Relaxed point defects in AgBSe2 (I-42d)

Each is one defect in a periodic cell, named by the atoms that it adds and removes. Nearby atoms may have rearranged, and its site needn't be the most stable one. Unless it was free, the lattice is the bulk crystal's, which may come from another functional.

Cu in place of one B atom (Ag12B11CuSe24, charge -3, atomic moments summing to 0.5 μB), loosely relaxed in r2SCAN:
48
Lattice="-2.8941 -8.6824 4.5647 -8.6824 2.8941 4.5647 -8.6824 -2.8941 -4.5647" pbc="T T T"
Ag -8.446 -5.212 -2.444
B -11.697 -2.66 -2.341
Se -10.064 -7.603 -1.513
Se -10.307 -1.62 -1.351
Se -4.221 -1.999 -1.197
Se -12.983 -3.771 -1.099
Se -6.911 -4.014 -0.812
B -8.866 -8.585 -0.151
Ag -11.66 -6.066 -0.125
Cu -8.893 -2.866 0.01
Ag -5.905 -0.485 0.04
B -14.378 -2.88 0.095
B -2.861 -2.808 0.096
Ag -11.699 -11.198 0.349
Se -9.531 -10.035 1.039
Se -13.633 -7.271 1.004
Se -3.927 -4.375 1.025
Se -7.868 -7.253 1.071
Se -15.491 -4.316 1.146
Se -9.929 -4.643 1.162
Se -1.989 -1.306 1.229
Se -13.204 -1.675 1.312
Se -7.759 -1.38 1.529
Ag -11.509 -8.616 1.939
B -14.517 -5.798 2.213
Ag -5.617 -2.794 2.236
B -8.891 -5.926 2.299
Ag -11.033 -2.751 2.456
B -8.525 0.176 2.519
B -14.127 -0.502 2.627
Se -7.301 -4.847 3.187
Se -4.43 -6.757 3.304
Se -12.93 -4.937 3.263
Se -15.958 -6.716 3.374
Se -10.135 -6.989 3.585
Se -9.952 -0.803 3.743
Se -7.17 1.208 3.72
B -5.946 -5.799 4.419
Ag -8.605 -3.05 4.496
Ag -14.604 -8.591 4.603
B -11.604 -5.925 4.565
Ag -14.378 -3.328 4.607
Se -6.987 -7.275 5.447
Se -10.648 -4.379 5.637
Se -12.561 -7.26 5.814
Ag -14.586 -5.762 6.613
Ag -8.651 -5.773 6.816
B -11.612 -2.851 6.755

Cu in place of one B atom (Ag12B11CuSe24, charge -1, atomic moments summing to 0.8 μB), loosely relaxed in r2SCAN:
48
Lattice="-2.8941 -8.6824 4.5647 -8.6824 2.8941 4.5647 -8.6824 -2.8941 -4.5647" pbc="T T T"
Ag -8.788 -2.842 -4.251
Ag -8.549 -5.379 -2.307
B -11.741 -2.717 -2.313
Se -10.014 -7.769 -1.367
Se -10.287 -1.725 -1.341
Se -4.221 -1.849 -1.183
Se -6.923 -3.887 -0.987
Se -12.978 -3.771 -0.983
Ag -11.569 -6.179 -0.046
Cu -8.816 -2.903 0.019
B -2.912 -2.854 0.063
B -14.452 -2.817 0.067
Ag -5.899 -0.327 0.128
Ag -11.541 0.025 0.05
Se -7.773 -7.286 1.041
Se -13.665 -7.226 0.982
Se -9.894 -4.653 1.143
Se -3.923 -4.376 1.134
Se -9.606 -10.162 1.188
Se -15.523 -4.285 1.172
Se -13.356 -1.465 1.231
Se -2.055 -1.417 1.299
Se -7.733 -1.382 1.497
Ag -11.645 -8.583 2.071
B -14.53 -5.778 2.247
B -8.821 -5.948 2.271
Ag -11.185 -2.708 2.269
Ag -5.603 -2.743 2.333
B -14.33 -0.024 2.325
B -8.592 0.164 2.453
Se -12.949 -4.88 3.242
Se -7.265 -4.882 3.173
Se -15.909 -6.837 3.412
Se -4.315 -6.802 3.441
Se -10.13 -6.982 3.532
Se -7.208 1.194 3.6
Se -10.029 -0.853 3.654
B -5.905 -5.83 4.427
B -17.384 -5.872 4.496
B -11.593 -5.886 4.51
Ag -14.36 -3.144 4.513
Ag -8.53 -3.012 4.455
Se -6.954 -7.257 5.502
Se -10.622 -4.349 5.553
Se -12.555 -7.211 5.778
Ag -14.47 -5.662 6.716
Ag -8.715 -5.742 6.744
B -11.573 -2.932 6.79

Cu in place of one B atom (Ag12B11CuSe24, charge +1, atomic moments summing to 0.8 μB), loosely relaxed in r2SCAN:
48
Lattice="-2.8941 -8.6824 4.5647 -8.6824 2.8941 4.5647 -8.6824 -2.8941 -4.5647" pbc="T T T"
Ag -8.791 -2.723 -4.281
B -11.682 -2.823 -2.366
Se -10.3 -1.819 -1.271
Se -10.106 -7.717 -1.211
Se -7.039 -3.919 -1.185
Se -13.077 -3.809 -1.17
Se -4.269 -1.884 -1.141
Ag -11.689 -5.851 -0.142
B -2.876 -2.871 0.044
B -14.441 -2.824 0.028
Ag -5.84 -0.12 0.048
Cu -8.73 -2.885 0.101
Se -13.534 -7.256 1.038
Se -7.713 -7.264 1.083
Se -3.9 -4.361 1.128
Se -15.436 -4.324 1.122
Se -9.577 -10.151 1.155
Se -9.851 -4.607 1.174
Se -13.315 -1.461 1.15
Se -1.954 -1.442 1.229
Se -7.654 -1.277 1.367
Ag -11.625 -8.722 2.13
B -14.467 -5.793 2.225
B -8.748 -5.918 2.276
Ag -5.767 -2.868 2.292
Ag -17.278 -2.81 2.259
B -14.323 -0.043 2.263
Ag -11.42 -2.894 2.383
B -8.613 0.15 2.442
Se -7.29 -4.837 3.307
Se -15.92 -6.794 3.358
Se -4.357 -6.8 3.378
Se -12.986 -4.853 3.362
Se -10.154 -6.923 3.484
Se -10.081 -0.917 3.52
Se -7.262 1.164 3.641
Ag -14.429 -8.612 4.51
B -17.354 -5.821 4.507
B -5.832 -5.799 4.456
Ag -14.427 -3.006 4.506
Ag -8.633 -2.937 4.517
B -11.57 -5.839 4.572
Se -6.874 -7.213 5.551
Se -10.585 -4.361 5.658
Se -12.553 -7.233 5.754
Ag -14.484 -5.781 6.741
Ag -8.691 -5.829 6.841
B -11.567 -2.918 6.81

Cu in place of one B atom (Ag12B11CuSe24, charge -4), loosely relaxed in r2SCAN:
48
Lattice="-2.8941 -8.6824 4.5647 -8.6824 2.8941 4.5647 -8.6824 -2.8941 -4.5647" pbc="T T T"
B -11.658 -2.667 -2.403
Ag -8.625 -5.476 -2.114
Se -10.151 -1.695 -1.532
Se -10.02 -7.827 -1.376
Se -4.116 -1.979 -1.285
Se -12.971 -3.772 -1.161
Se -6.811 -4.052 -0.915
Ag -11.434 -5.894 -0.308
Cu -8.818 -3.01 -0.127
Ag -5.871 -0.526 -0.051
B -14.381 -2.856 0.033
B -2.83 -2.875 0.042
Ag -11.614 -11.461 0.181
B -9.787 -8.438 0.653
Se -13.599 -7.098 0.819
Se -3.944 -4.411 0.955
Se -13.193 -1.569 1.135
Se -15.461 -4.263 1.153
Se -1.973 -1.386 1.189
Se -8.187 -7.345 1.286
Se -9.937 -4.521 1.291
Se -7.777 -1.391 1.404
Se -9.714 -10.348 1.51
Ag -11.556 -8.165 1.924
Ag -5.909 -8.438 2.011
Ag -5.621 -2.769 2.112
B -14.455 -5.839 2.198
B -2.967 -5.704 2.231
B -14.221 -0.286 2.321
B -8.926 -5.832 2.443
Ag -11.3 -2.743 2.532
B -8.523 0.134 2.456
Se -7.259 -4.812 3.194
Se -12.951 -4.878 3.348
Se -4.38 -6.736 3.388
Se -15.763 -6.669 3.453
Se -7.103 1.195 3.546
Se -9.903 -0.89 3.717
Se -10.099 -6.845 3.823
Ag -14.366 -8.645 4.351
B -5.912 -5.766 4.441
Ag -14.731 -3.484 4.614
B -11.661 -5.874 4.666
Ag -8.589 -3.128 4.684
Se -6.955 -7.253 5.44
Se -10.714 -4.368 5.748
Se -12.626 -7.245 5.885
Ag -8.507 -5.571 6.842

C in place of one Se atom (Ag12B12CSe23, atomic moments summing to 1.4 μB), loosely relaxed in r2SCAN:
48
Lattice="-2.8941 -8.6824 4.5647 -8.6824 2.8941 4.5647 -8.6824 -2.8941 -4.5647" pbc="T T T"
B -5.948 -2.576 -2.508
B -11.572 -2.864 -2.286
Ag -8.731 -5.766 -2.128
Se -10.114 -7.864 -1.154
Se -7.254 -3.716 -1.18
Se -10.07 -1.805 -1.235
Se -4.342 -1.814 -1.178
Se -12.964 -3.837 -1.027
Ag -11.53 -5.961 -0.009
B -14.494 -2.852 0.01
B -2.931 -2.873 0.012
B -8.709 -2.834 -0.013
Ag -11.585 -0.115 0.027
Ag -5.859 -0.008 0.011
B -8.802 -9 0.22
Ag -11.162 -11.292 0.337
C -9.331 -10.112 1.147
Se -7.779 -7.287 1.102
Se -3.935 -4.365 1.133
Se -9.69 -4.333 1.105
Se -1.907 -1.419 1.132
Se -13.501 -7.288 1.184
Se -15.507 -4.334 1.158
Se -13.592 -1.362 1.154
Se -7.729 -1.427 1.226
Ag -11.162 -8.94 1.914
Ag -11.612 -2.842 2.241
Ag -5.803 -8.583 2.273
B -14.51 -5.812 2.273
B -8.692 -5.815 2.261
Ag -5.711 -2.8 2.332
B -8.742 0.051 2.311
Se -10.186 -6.821 3.343
Se -13.06 -4.804 3.377
Se -7.201 -4.841 3.364
Se -15.909 -6.868 3.492
Se -4.289 -6.859 3.51
Se -10.169 -0.969 3.458
Se -7.296 1.041 3.483
B -11.625 -5.821 4.508
Ag -14.571 -2.862 4.456
Ag -8.644 -2.94 4.518
B -5.792 -5.828 4.568
Se -10.626 -4.356 5.62
Se -6.814 -7.254 5.698
Se -12.614 -7.23 5.688
Ag -8.729 -5.764 6.817
B -11.612 -2.935 6.835

C in place of one Se atom (Ag12B12CSe23, charge +2), loosely relaxed in r2SCAN:
48
Lattice="-2.8941 -8.6824 4.5647 -8.6824 2.8941 4.5647 -8.6824 -2.8941 -4.5647" pbc="T T T"
Ag -8.305 -2.645 -4.07
B -11.525 -2.896 -2.324
Ag -8.599 -5.875 -2.071
Se -7.242 -3.681 -1.286
Se -10.051 -1.777 -1.291
Se -4.354 -1.787 -1.161
Se -12.96 -3.803 -1.094
Se -10.311 -7.628 -0.977
Ag -6.046 -5.765 -0.134
B -8.694 -2.802 -0.073
B -2.952 -2.874 -0.005
B -14.487 -2.805 -0.038
Ag -5.928 -0.007 0.045
Ag -11.535 -0.115 0.124
Ag -12.057 -5.941 0.236
B -9.079 -8.732 0.404
C -9.071 -10.234 0.924
Se -9.65 -4.393 0.931
Se -15.351 -4.389 1.054
Se -3.955 -4.419 1.059
Se -7.779 -7.323 1.202
Se -13.51 -1.47 1.227
Se -1.872 -1.473 1.159
Se -7.747 -1.432 1.231
Se -13.724 -7.491 1.537
B -13.885 -5.541 1.804
Ag -11.209 -8.757 1.937
B -14.501 0.22 1.996
B -8.646 -5.735 2.225
Ag -11.348 -2.911 2.241
Ag -5.646 -2.783 2.224
Ag -5.717 -8.602 2.313
B -2.951 -5.756 2.32
B -8.737 0.08 2.318
Se -10.132 -6.736 3.344
Se -7.165 -4.754 3.334
Se -13.015 -4.702 3.4
Se -4.259 -6.83 3.548
Se -10.164 -0.929 3.452
Se -7.32 1.098 3.505
Se -16.599 -7.243 3.965
B -11.555 -5.751 4.491
B -5.824 -5.832 4.498
Ag -8.681 -2.884 4.523
Se -6.803 -7.309 5.599
Se -12.581 -7.182 5.643
Se -10.589 -4.3 5.701
Ag -8.743 -5.973 6.556

C in place of one Se atom (Ag12B12CSe23, charge -1, atomic moments summing to 0.7 μB), relaxed in r2SCAN:
48
Lattice="-2.8941 -8.6824 4.5647 -8.6824 2.8941 4.5647 -8.6824 -2.8941 -4.5647" pbc="T T T"
B -5.913 -2.559 -2.499
B -11.57 -2.869 -2.267
Ag -8.676 -5.748 -2.144
Se -10.087 -7.852 -1.179
Se -10.097 -1.823 -1.19
Se -4.315 -1.83 -1.173
Se -7.235 -3.711 -1.141
Se -12.971 -3.852 -1.026
Ag -11.532 -5.999 -0.008
B -14.497 -2.858 0.011
B -8.716 -2.87 -0.001
B -2.924 -2.848 0.038
Ag -5.864 -0.065 0.015
Ag -11.616 -0.138 0.065
B -8.788 -9.007 0.235
Ag -11.115 -11.241 0.299
Se -7.787 -7.286 1.123
Se -15.501 -4.356 1.144
Se -9.702 -4.355 1.122
Se -3.931 -4.366 1.123
C -9.326 -10.118 1.152
Se -13.489 -7.309 1.205
Se -13.605 -1.4 1.197
Se -7.739 -1.45 1.246
Se -1.891 -1.407 1.153
Ag -11.105 -9.005 2.019
Ag -11.56 -2.798 2.243
Ag -5.788 -8.588 2.264
B -14.499 -5.823 2.277
B -8.695 -5.823 2.283
B -2.931 -5.797 2.288
Ag -5.705 -2.819 2.33
B -8.723 0.055 2.325
Se -10.183 -6.823 3.379
Se -13.041 -4.804 3.373
Se -7.205 -4.836 3.388
Se -15.878 -6.849 3.506
Se -4.303 -6.838 3.502
Se -10.146 -0.943 3.497
Se -7.285 1.047 3.48
B -11.623 -5.824 4.526
Ag -14.583 -2.89 4.456
B -5.787 -5.833 4.583
Ag -8.672 -2.961 4.551
Se -6.82 -7.264 5.708
Se -12.61 -7.245 5.693
Se -10.64 -4.364 5.652
Ag -8.702 -5.731 6.842

C in place of one Se atom (Ag12B12CSe23, charge +1, atomic moments summing to 0.7 μB), loosely relaxed in r2SCAN:
48
Lattice="-2.8941 -8.6824 4.5647 -8.6824 2.8941 4.5647 -8.6824 -2.8941 -4.5647" pbc="T T T"
B -11.609 -2.924 -2.33
Se -7.551 -3.717 -1.549
Se -13.075 -3.897 -1.181
Se -10.137 -1.852 -1.236
Se -10.482 -7.72 -1.129
Se -4.494 -2.064 -1.06
Ag -5.981 -5.387 -0.307
B -14.475 -2.965 0.037
B -2.928 -2.895 0.045
B -8.747 -2.83 0.009
Ag -11.544 -0.008 0.006
Ag -11.798 -5.756 0.115
C -9.804 -8.951 0.216
B -8.372 -8.496 0.166
Se -9.65 -4.388 1.036
Se -4.004 -4.417 1.081
Se -13.469 -1.495 1.148
Se -1.898 -1.427 1.06
Se -7.476 -7.037 1.189
Se -15.405 -4.417 1.191
Se -7.715 -1.443 1.176
Se -13.484 -7.373 1.31
Ag -11.207 -9.128 1.91
Ag -17.53 -3.188 2.12
Ag -11.517 -3.039 2.228
B -3.136 -5.888 2.271
B -8.666 -5.723 2.331
Ag -5.833 -2.974 2.293
B -8.734 -0.004 2.343
Ag -5.821 -8.821 2.38
B -14.389 -5.831 2.351
B -14.3 -0.651 2.76
Se -10.212 -6.787 3.281
Se -10.217 -1.021 3.429
Se -4.436 -6.862 3.533
Se -15.909 -6.712 3.501
Se -13.051 -4.773 3.519
Se -7.33 -4.722 3.568
Se -7.333 0.957 3.616
Ag -8.791 -8.64 4.464
Ag -19.192 -8.148 4.545
B -11.584 -5.81 4.564
B -5.862 -5.798 4.606
Ag -8.825 -2.808 4.767
Se -12.568 -7.26 5.731
Se -6.873 -7.289 5.69
Se -10.649 -4.402 5.795
Ag -8.639 -5.862 6.989

C in place of one Se atom (Ag12B12CSe23, charge -2), loosely relaxed in r2SCAN:
48
Lattice="-2.8941 -8.6824 4.5647 -8.6824 2.8941 4.5647 -8.6824 -2.8941 -4.5647" pbc="T T T"
Ag -8.551 -2.74 -4.254
B -6.696 -2.76 -2.742
B -11.555 -2.775 -2.208
Se -10.186 -8.034 -1.225
Se -12.975 -3.728 -0.961
Se -7.331 -3.677 -0.998
Se -4.112 -1.963 -1.037
Se -10.186 -1.719 -1.021
Ag -11.02 -5.698 -0.498
B -14.601 -2.812 -0.039
B -8.817 -2.825 0.107
Ag -5.707 -0.256 0.051
B -2.713 -2.682 0.155
Ag -11.848 -0.017 0.194
B -9.55 -8.842 0.572
Se -13.31 -7.274 0.784
Se -8.077 -7.365 1.029
Se -15.434 -4.411 1.079
C -9.719 -10.131 1.219
Se -3.878 -4.326 1.161
Se -13.908 -1.303 1.232
Se -9.811 -4.267 1.286
Se -7.771 -1.421 1.266
Se -1.764 -1.448 1.528
Ag -11.469 -8.841 2.019
Ag -6.078 -8.686 2.095
B -14.29 -6.039 2.12
Ag -11.5 -2.28 2.067
B -8.776 -5.877 2.322
B -3.058 -5.909 2.261
Ag -5.628 -2.68 2.264
B -8.703 0.101 2.339
Se -12.85 -4.945 3.139
Ag -16.599 -3.31 3.14
Se -7.149 -4.923 3.23
Se -4.41 -7.025 3.349
Se -15.689 -6.761 3.321
Se -7.221 1.131 3.32
Se -10.109 -6.905 3.526
Se -9.977 -0.895 3.661
Ag -13.828 -2.62 3.806
B -11.608 -5.885 4.503
B -5.742 -5.905 4.48
Ag -8.546 -3.186 4.62
Se -10.717 -4.364 5.588
Se -12.642 -7.249 5.702
Se -6.775 -7.231 5.709
Ag -8.629 -5.514 6.754

Co in place of one B atom (Ag12B11CoSe24, atomic moments summing to 3.5 μB), loosely relaxed in r2SCAN:
48
Lattice="-2.8941 -8.6824 4.5647 -8.6824 2.8941 4.5647 -8.6824 -2.8941 -4.5647" pbc="T T T"
Ag -8.76 -2.869 -4.403
B -11.721 -2.818 -2.38
Ag -8.633 -5.599 -2.22
Se -10.326 -1.851 -1.28
Se -10.099 -7.699 -1.217
Se -13.077 -3.858 -1.171
Se -4.209 -1.922 -1.247
Se -6.959 -3.921 -1.145
Ag -11.669 -5.872 -0.098
B -14.454 -2.861 0
Co -8.73 -2.932 0.007
Ag -5.758 -0.289 0.018
Se -9.623 -10.177 1.146
Se -7.763 -7.278 1.146
Se -13.546 -7.242 1.113
Se -15.481 -4.297 1.147
Se -3.914 -4.35 1.125
Se -13.33 -1.482 1.087
Se -9.809 -4.595 1.212
Se -1.988 -1.437 1.194
Se -7.738 -1.276 1.304
Ag -5.759 -8.533 2.231
B -14.484 -5.753 2.249
Ag -5.821 -2.835 2.181
B -14.316 -0.058 2.205
Ag -11.578 -8.696 2.267
B -2.901 -5.77 2.263
Ag -11.363 -2.814 2.319
B -8.778 -5.92 2.363
B -8.642 0.149 2.431
Se -12.967 -4.823 3.337
Se -7.246 -4.837 3.303
Se -15.92 -6.755 3.407
Se -4.312 -6.744 3.465
Se -7.204 1.145 3.532
Se -10.121 -6.912 3.593
Se -10.023 -0.941 3.584
Ag -14.407 -8.593 4.519
B -17.387 -5.822 4.543
B -5.836 -5.781 4.508
B -11.594 -5.832 4.567
Ag -14.439 -3.085 4.6
Ag -8.586 -3.03 4.604
B -11.564 -0.009 4.572
Se -6.899 -7.241 5.537
Se -10.626 -4.337 5.672
Se -12.59 -7.195 5.78
Ag -8.653 -5.736 6.771

Co in place of one B atom (Ag12B11CoSe24, charge +2, atomic moments summing to 1.9 μB), loosely relaxed in r2SCAN:
48
Lattice="-2.8941 -8.6824 4.5647 -8.6824 2.8941 4.5647 -8.6824 -2.8941 -4.5647" pbc="T T T"
Ag -8.771 -2.812 -4.409
B -11.691 -2.88 -2.372
Ag -8.606 -5.689 -2.226
Se -10.121 -7.696 -1.171
Se -13.102 -3.884 -1.204
Se -6.973 -3.929 -1.164
Se -10.314 -1.876 -1.236
Se -4.269 -1.878 -1.176
Ag -11.66 -5.812 -0.093
B -14.459 -2.865 -0.002
Co -8.684 -2.919 0.011
Ag -5.78 -0.083 0.017
Se -9.612 -10.169 1.132
Se -13.509 -7.25 1.103
Se -15.46 -4.309 1.148
Se -3.897 -4.344 1.118
Se -13.334 -1.483 1.102
Se -7.725 -7.26 1.154
Se -9.777 -4.563 1.194
Se -1.939 -1.457 1.191
Se -7.687 -1.26 1.251
Ag -11.616 -8.758 2.209
B -14.465 -5.769 2.246
Ag -5.857 -2.881 2.203
B -14.311 -0.021 2.204
Ag -11.439 -2.909 2.333
B -8.724 -5.904 2.359
B -8.649 0.137 2.422
Se -15.915 -6.757 3.396
Se -4.349 -6.772 3.409
Se -12.981 -4.82 3.377
Se -7.276 -4.815 3.377
Se -10.159 -6.887 3.505
Se -10.076 -0.96 3.491
Se -7.234 1.132 3.557
Ag -14.433 -8.617 4.504
B -17.366 -5.807 4.544
B -5.812 -5.788 4.508
B -11.575 -5.812 4.588
Ag -14.447 -3.039 4.608
Ag -8.641 -2.938 4.597
B -11.555 0.001 4.566
Se -6.854 -7.212 5.606
Se -12.58 -7.226 5.75
Se -10.595 -4.349 5.701
Ag -8.663 -5.77 6.839
Ag -14.454 -5.746 6.774
B -11.576 -2.891 6.831

Co in place of one B atom (Ag12B11CoSe24, charge +4), relaxed in r2SCAN:
48
Lattice="-2.8941 -8.6824 4.5647 -8.6824 2.8941 4.5647 -8.6824 -2.8941 -4.5647" pbc="T T T"
B -11.678 -2.904 -2.349
Ag -8.623 -5.734 -2.189
Se -13.108 -3.902 -1.196
Se -7.048 -3.923 -1.152
Se -10.159 -7.665 -1.126
Se -10.333 -1.882 -1.147
Se -4.327 -1.881 -1.149
B -8.694 -8.685 -0.002
Ag -11.654 -5.75 -0.026
B -14.481 -2.853 0.008
Co -8.694 -2.892 -0.021
B -2.883 -2.893 0.017
Ag -5.801 -0.031 0.022
Ag -11.661 -11.499 0.067
Se -9.664 -10.149 1.129
Se -13.499 -7.232 1.142
Se -3.907 -4.337 1.135
Se -13.372 -1.488 1.141
Se -7.713 -7.24 1.17
Se -9.701 -4.495 1.172
Se -15.479 -4.303 1.175
Se -1.913 -1.453 1.179
Se -7.712 -1.291 1.208
Ag -5.865 -2.901 2.19
B -14.368 -0.011 2.204
Ag -11.665 -8.787 2.262
B -14.478 -5.772 2.276
B -2.901 -5.772 2.294
Ag -11.476 -2.974 2.313
B -8.682 -5.87 2.376
B -8.678 0.109 2.403
Se -15.948 -6.755 3.401
Se -4.383 -6.76 3.419
Se -13.021 -4.802 3.414
Se -7.28 -4.783 3.443
Se -10.181 -6.839 3.451
Se -10.117 -0.983 3.471
Se -7.236 1.111 3.514
Ag -14.464 -8.584 4.551
B -11.581 -5.792 4.588
B -5.81 -5.764 4.562
Ag -14.475 -2.987 4.631
Ag -8.66 -2.895 4.635
Se -12.584 -7.218 5.749
Se -6.825 -7.209 5.661
Se -10.603 -4.324 5.7
Ag -14.475 -5.769 6.799
Ag -8.694 -5.764 6.799

Co in place of one B atom (Ag12B11CoSe24, charge -2, atomic moments summing to 1.9 μB), loosely relaxed in r2SCAN:
48
Lattice="-2.8941 -8.6824 4.5647 -8.6824 2.8941 4.5647 -8.6824 -2.8941 -4.5647" pbc="T T T"
Ag -8.813 -2.854 -4.204
B -11.71 -2.709 -2.281
Ag -8.605 -5.375 -2.243
Se -10.004 -7.781 -1.389
Se -10.152 -1.831 -1.379
Se -4.182 -1.875 -1.234
Se -12.978 -3.772 -0.983
Se -7.006 -3.768 -1.032
Ag -11.609 -6.238 -0.077
B -2.922 -2.894 0.049
Ag -11.437 -0.073 0.001
B -14.447 -2.826 0.079
Ag -5.784 -0.407 0.116
Co -8.845 -2.95 0.247
Se -7.783 -7.274 1.043
Se -13.682 -7.231 1.007
Se -9.943 -4.724 1.145
Se -3.969 -4.395 1.103
Se -9.606 -10.139 1.176
Se -15.528 -4.275 1.2
Se -13.358 -1.475 1.222
Se -2.092 -1.442 1.279
Se -7.721 -1.308 1.455
Ag -11.04 -2.541 2.003
Ag -11.629 -8.548 2.094
Ag -5.778 -8.489 2.138
B -8.865 -5.974 2.301
B -14.535 -5.773 2.265
Ag -5.648 -2.757 2.332
B -14.335 -0.034 2.306
B -8.561 0.18 2.488
Se -12.95 -4.867 3.238
Se -7.28 -4.903 3.179
Se -15.877 -6.848 3.445
Se -4.318 -6.789 3.471
Se -10.128 -6.998 3.582
Se -7.194 1.215 3.627
Se -9.997 -0.861 3.672
Ag -14.465 -3.069 4.38
B -17.365 -5.875 4.497
B -11.618 -5.886 4.513
B -5.924 -5.826 4.454
Ag -8.521 -3.031 4.475
Se -6.951 -7.255 5.54
Se -10.658 -4.338 5.557
Se -12.569 -7.205 5.797
Ag -8.719 -5.699 6.74
B -11.606 -2.917 6.785

Co in place of one B atom (Ag12B11CoSe24, charge -4), loosely relaxed in r2SCAN:
48
Lattice="-2.8941 -8.6824 4.5647 -8.6824 2.8941 4.5647 -8.6824 -2.8941 -4.5647" pbc="T T T"
B -11.731 -2.781 -2.42
Se -10.047 -2.055 -1.611
Ag -9.606 -5.167 -1.42
Se -7.124 -3.977 -1.448
Se -9.976 -7.714 -1.288
Se -13.032 -3.93 -1.223
Se -4.307 -1.99 -1.208
B -14.421 -2.906 -0.092
B -8.612 -8.645 0.034
Co -8.871 -3.18 0.072
Ag -11.309 -6.228 0.491
Ag -17.035 -0.651 0.665
Se -13.388 -1.327 0.801
Se -2.103 -1.388 0.933
Se -8.017 -1.121 0.866
Ag -5.508 -1.033 0.931
Se -9.622 -10.082 1.104
Se -13.54 -7.207 1.225
Se -7.699 -7.193 1.216
Se -15.448 -4.193 1.228
Se -3.935 -4.31 1.259
Ag -11.039 -2.198 1.257
Ag -6.645 -3.572 1.357
Se -9.796 -4.519 1.637
B -14.369 -0.057 2.15
B -2.935 -5.772 2.347
B -14.45 -5.649 2.298
B -8.693 0.124 2.308
Ag -11.371 -8.553 2.442
Ag -5.831 -8.459 2.483
B -8.761 -5.935 2.586
Se -12.877 -4.706 3.272
Se -7.165 1.052 3.337
Se -15.8 -6.7 3.518
Se -7.227 -4.843 3.511
Se -10.079 -0.994 3.454
Se -4.202 -6.754 3.676
Se -10.019 -6.902 3.905
Ag -13.868 -8.593 4.085
Ag -14.411 -2.939 4.429
B -11.596 -0.103 4.524
B -11.614 -5.76 4.59
B -5.774 -5.772 4.609
Ag -8.568 -2.857 4.637
Se -6.941 -7.223 5.517
Se -10.644 -4.27 5.721
Se -12.693 -7.035 5.836
Ag -8.576 -5.585 6.809

Co in place of one B atom (Ag12B11CoSe24, charge -3, atomic moments summing to 1.1 μB), loosely relaxed in r2SCAN:
48
Lattice="-2.8941 -8.6824 4.5647 -8.6824 2.8941 4.5647 -8.6824 -2.8941 -4.5647" pbc="T T T"
Ag -8.339 -3.737 -3.555
B -11.752 -2.7 -2.338
Se -10.111 -1.893 -1.507
Se -9.982 -7.832 -1.438
Ag -9.417 -5.201 -1.395
Se -4.212 -1.865 -1.276
Se -7.038 -3.835 -1.155
Se -12.919 -3.786 -0.965
B -2.964 -2.916 0.014
B -14.403 -2.832 0.072
Ag -11.421 -6.336 0.152
Co -8.912 -3.085 0.159
Ag -5.804 -0.474 0.205
Se -13.684 -7.185 0.909
Se -7.756 -7.282 0.981
Se -9.656 -10.132 1.095
Se -4.002 -4.389 1.134
Se -13.351 -1.374 1.103
Se -2.172 -1.354 1.098
Se -15.514 -4.177 1.286
Se -9.967 -4.666 1.444
Se -7.852 -1.4 1.414
Ag -10.962 -2.21 1.651
Ag -11.681 -8.517 2.104
Ag -5.771 -8.429 2.19
B -14.533 -5.766 2.228
B -14.361 0.026 2.232
B -8.837 -6.066 2.327
Ag -5.64 -2.638 2.266
B -8.603 0.167 2.478
Se -7.216 -5.022 3.138
Se -12.934 -4.909 3.209
Se -15.857 -6.873 3.393
Se -7.126 1.161 3.519
Se -10.121 -7.076 3.62
Se -4.207 -6.873 3.574
Se -10.004 -0.87 3.695
Ag -8.01 -2.763 4.069
Ag -14.379 -3.036 4.293
Ag -14.162 -8.693 4.38
B -5.857 -5.89 4.418
B -17.337 -5.899 4.47
B -11.595 -5.888 4.52
Se -10.645 -4.264 5.432
Se -6.986 -7.22 5.543
Se -12.58 -7.173 5.821
Ag -8.784 -5.598 6.656
B -11.634 -2.967 6.78

Co in place of one B atom (Ag12B11CoSe24, charge -1, atomic moments summing to 2.7 μB), loosely relaxed in r2SCAN:
48
Lattice="-2.8941 -8.6824 4.5647 -8.6824 2.8941 4.5647 -8.6824 -2.8941 -4.5647" pbc="T T T"
Ag -8.834 -2.839 -4.274
Ag -8.573 -5.502 -2.258
B -11.711 -2.726 -2.306
Se -10.049 -7.761 -1.326
Se -10.262 -1.719 -1.328
Se -4.244 -1.855 -1.179
Se -6.972 -3.857 -1.055
Se -13.004 -3.749 -1.018
Ag -11.651 -6.056 -0.144
Co -8.763 -2.862 0.074
B -2.931 -2.862 0.065
B -14.465 -2.815 0.071
Ag -5.904 -0.325 0.1
Ag -11.561 0.032 0.058
Se -13.623 -7.249 1.021
Se -9.602 -10.18 1.145
Se -7.764 -7.289 1.071
Se -9.873 -4.654 1.133
Se -3.95 -4.4 1.09
Se -15.516 -4.304 1.146
Se -13.354 -1.49 1.231
Se -2.057 -1.436 1.307
Se -7.698 -1.374 1.551
Ag -11.574 -8.601 2.072
Ag -11.092 -2.626 2.143
B -14.511 -5.779 2.24
B -8.82 -5.948 2.291
B -14.33 -0.032 2.29
Ag -5.577 -2.836 2.407
B -8.587 0.176 2.484
Se -12.936 -4.873 3.238
Se -7.264 -4.89 3.216
Se -15.903 -6.813 3.4
Se -4.332 -6.792 3.435
Se -10.13 -6.963 3.536
Se -7.211 1.215 3.615
Se -10.025 -0.834 3.667
B -17.375 -5.862 4.502
B -11.602 -5.872 4.518
B -5.896 -5.828 4.464
Ag -14.429 -3.138 4.46
Ag -8.579 -3.03 4.474
Se -6.938 -7.275 5.518
Se -10.633 -4.352 5.589
Se -12.554 -7.231 5.768
Ag -14.454 -5.691 6.723
Ag -8.69 -5.744 6.737
B -11.591 -2.92 6.788
